Relaxed structures: Ba8Cu3Au3Zn2

In Ba8Cu3Au3Zn2, every Au atom was replaced by Pd, Ag or Cd. Each began in the structure of Ba8Cu3Au3Zn2, and the atoms and the lattice relaxed within its symmetry.

Ba8Cu3Au3Zn2 (P1), relaxed in r2SCAN+D3(BJ)-ATM:
16
Lattice="-4.6045 4.6913 -0.0152 -4.6036 -4.6904 0.008 4.6138 -0.0315 12.2918" pbc="T T T"
Zn -2.273 2.368 1.049
Zn -2.323 -2.52 1.061
Cu -6.887 -0.071 2.279
Au -2.32 -0.071 2.508
Ba -4.602 -2.441 3.516
Ba -4.602 2.304 3.482
Ba -2.354 -0.051 6.189
Ba -2.238 4.642 6.201
Au 0.006 -2.27 7.003
Cu 0.006 2.168 7.251
Cu 0.014 -0.001 8.466
Au -4.613 -0.257 8.729
Ba -2.237 -2.452 9.539
Ba -2.356 2.196 9.528
Ba 0.067 -0.086 12.281
Ba -0.042 4.557 12.265

Ba8Cu3Au3Zn2 (P1), relaxed in HSE06:
16
Lattice="-4.6363 4.7573 -0.0107 -4.6358 -4.7567 0.0073 4.6403 -0.0231 12.8953" pbc="T T T"
Ba -4.608 -0.064 0.028
Zn -2.327 -2.506 1.121
Zn -2.308 2.354 1.113
Cu -6.944 -0.072 2.42
Au -2.326 -0.071 2.563
Ba -4.634 -2.466 3.65
Ba -4.635 2.327 3.662
Ba -2.361 -0.061 6.536
Ba -2.27 4.697 6.568
Au 0.001 -2.336 7.393
Cu 0.002 2.231 7.61
Cu 0.004 -0.022 8.89
Au -4.637 -0.213 9.11
Ba -2.27 -2.474 9.969
Ba -2.36 2.258 9.959
Ba -0.023 4.642 12.872

Ba8Cu3Pd3Zn2 (P1), relaxed in PBEsol:
16
Lattice="-4.4962 4.5353 0.0004 -4.4915 -4.5306 0.0017 4.4911 -0.0037 12.1015" pbc="T T T"
Ba -4.459 -0.057 0.02
Zn -2.258 -2.375 1.093
Zn -2.237 2.234 1.093
Cu -6.726 -0.066 2.316
Pd -2.261 -0.069 2.333
Ba -4.492 -2.353 3.485
Ba -4.495 2.242 3.522
Ba -2.294 -0.054 6.107
Ba -2.204 4.48 6.157
Pd -0.001 -2.249 6.969
Cu -0.003 2.152 7.132
Cu 0 -0.022 8.328
Pd -4.497 -0.146 8.485
Ba -2.206 -2.326 9.34
Ba -2.294 2.173 9.337
Ba -0.041 4.438 12.052

Ba8Cu3Pd3Zn2 (P1), relaxed in HSE06:
16
Lattice="-4.5732 4.6835 -0.001 -4.5685 -4.6787 0.0037 4.5673 -0.0082 12.8635" pbc="T T T"
Ba -4.543 -0.063 0.057
Zn -2.29 -2.427 1.174
Zn -2.279 2.276 1.171
Cu -6.844 -0.067 2.441
Pd -2.296 -0.074 2.393
Ba -4.569 -2.425 3.641
Ba -4.571 2.32 3.707
Ba -2.347 -0.058 6.569
Ba -2.232 4.627 6.616
Pd -0.003 -2.308 7.44
Cu -0.006 2.227 7.608
Cu -0.004 -0.038 8.854
Pd -4.572 -0.166 8.998
Ba -2.237 -2.411 9.9
Ba -2.345 2.244 9.895
Ba -0.033 4.575 12.832

Ba8Cu3Ag3Zn2 (P1), relaxed in PBEsol:
16
Lattice="-4.5896 4.6455 -0.01 -4.5886 -4.6444 0.0042 4.5967 -0.0191 12.3523" pbc="T T T"
Ba -4.6 4.571 0.001
Zn -2.3 -2.474 1.07
Zn -2.285 2.33 1.063
Cu -6.877 -0.07 2.29
Ag -2.297 -0.07 2.463
Ba -4.588 -2.39 3.516
Ba -4.589 2.252 3.479
Ba -2.281 -0.062 6.235
Ba -2.302 4.584 6.211
Ag 0.005 -2.333 7.172
Cu 0.004 2.16 7.292
Cu 0.012 0.001 8.524
Ag -4.594 -0.152 8.649
Ba -2.299 -2.414 9.61
Ba -2.281 2.216 9.603
Ba 0.023 -0.092 12.333

Ba8Cu3Ag3Zn2 (P1), relaxed in HSE06:
16
Lattice="-4.7009 4.8072 -0.0063 -4.7012 -4.8074 0.003 4.705 -0.0115 13.0737" pbc="T T T"
Ba -4.685 -0.072 0.015
Ba -4.718 4.73 0.014
Zn -2.356 -2.553 1.12
Zn -2.346 2.407 1.115
Cu -7.048 -0.072 2.421
Ag -2.351 -0.072 2.617
Ba -4.699 -2.476 3.68
Ba -4.699 2.334 3.667
Ba -2.345 -0.066 6.631
Ba -2.355 4.741 6.632
Ag 0.001 -2.419 7.594
Cu 0.002 2.249 7.733
Cu 0.009 -0.004 9.024
Ag -4.705 -0.143 9.158
Ba -2.351 -2.484 10.139
Ba -2.343 2.302 10.134

Ba8Cd3Cu3Zn2 (P1), relaxed in PBEsol:
16
Lattice="-4.7809 4.812 -0.0411 -4.7858 -4.817 0.0494 4.7721 -0.1195 11.8471" pbc="T T T"
Ba -4.706 4.741 -0.017
Zn -2.379 2.418 1.025
Zn -2.406 -2.602 1.07
Cu -7.158 -0.085 2.179
Cd -2.397 -0.083 2.362
Ba -4.797 2.293 3.3
Ba -4.798 -2.45 3.451
Ba 2.279 -0.063 5.835
Ba -2.297 -0.068 5.949
Cd -0.007 -2.469 6.923
Cu 0.001 2.147 7.011
Cu 0.016 -0.044 8.162
Cd -4.803 -0.244 8.292
Ba -2.505 -2.666 9.334
Ba -2.305 2.197 9.289
Ba -0.084 -0.254 11.773

Ba8Cd3Cu3Zn2 (P1), relaxed in r2SCAN+D3(BJ)-ATM:
16
Lattice="-4.9375 4.8689 -0.0347 -4.9533 -4.8847 0.0561 4.9173 -0.117 11.7285" pbc="T T T"
Ba -9.782 -0.08 0.044
Zn -2.501 -2.641 1.098
Zn -2.456 2.453 1.054
Cu -7.396 -0.095 2.155
Cd -2.478 -0.087 2.294
Ba -4.97 2.3 3.276
Ba -4.977 -2.464 3.452
Ba 2.332 -0.06 5.743
Ba -2.362 -0.066 5.883
Cd -0.021 -2.499 6.889
Cu -0.01 2.166 6.958
Cu 0.009 -0.04 8.072
Cd -4.973 -0.263 8.185
Ba -2.385 2.236 9.229
Ba -2.621 -2.724 9.27
Ba -0.123 -0.272 11.631

Ba8Cd3Cu3Zn2 (P1), relaxed in HSE06:
16
Lattice="-4.8807 5.0234 -0.0368 -4.8631 -5.0059 0.0401 4.8676 -0.1137 12.4568" pbc="T T T"
Ba -4.816 4.944 0.003
Zn -2.437 -2.677 1.101
Zn -2.435 2.503 1.059
Cu -7.296 -0.073 2.277
Cd -2.435 -0.081 2.509
Ba -4.883 2.41 3.454
Ba -4.876 -2.55 3.553
Ba 2.343 -0.076 6.201
Ba -2.352 -0.078 6.269
Cd 0.003 -2.584 7.24
Cu 0.001 2.274 7.393
Cu 0.015 -0.054 8.571
Cd -4.885 -0.201 8.748
Ba -2.366 2.324 9.738
Ba -2.52 -2.724 9.772
Ba -0.072 -0.224 12.439
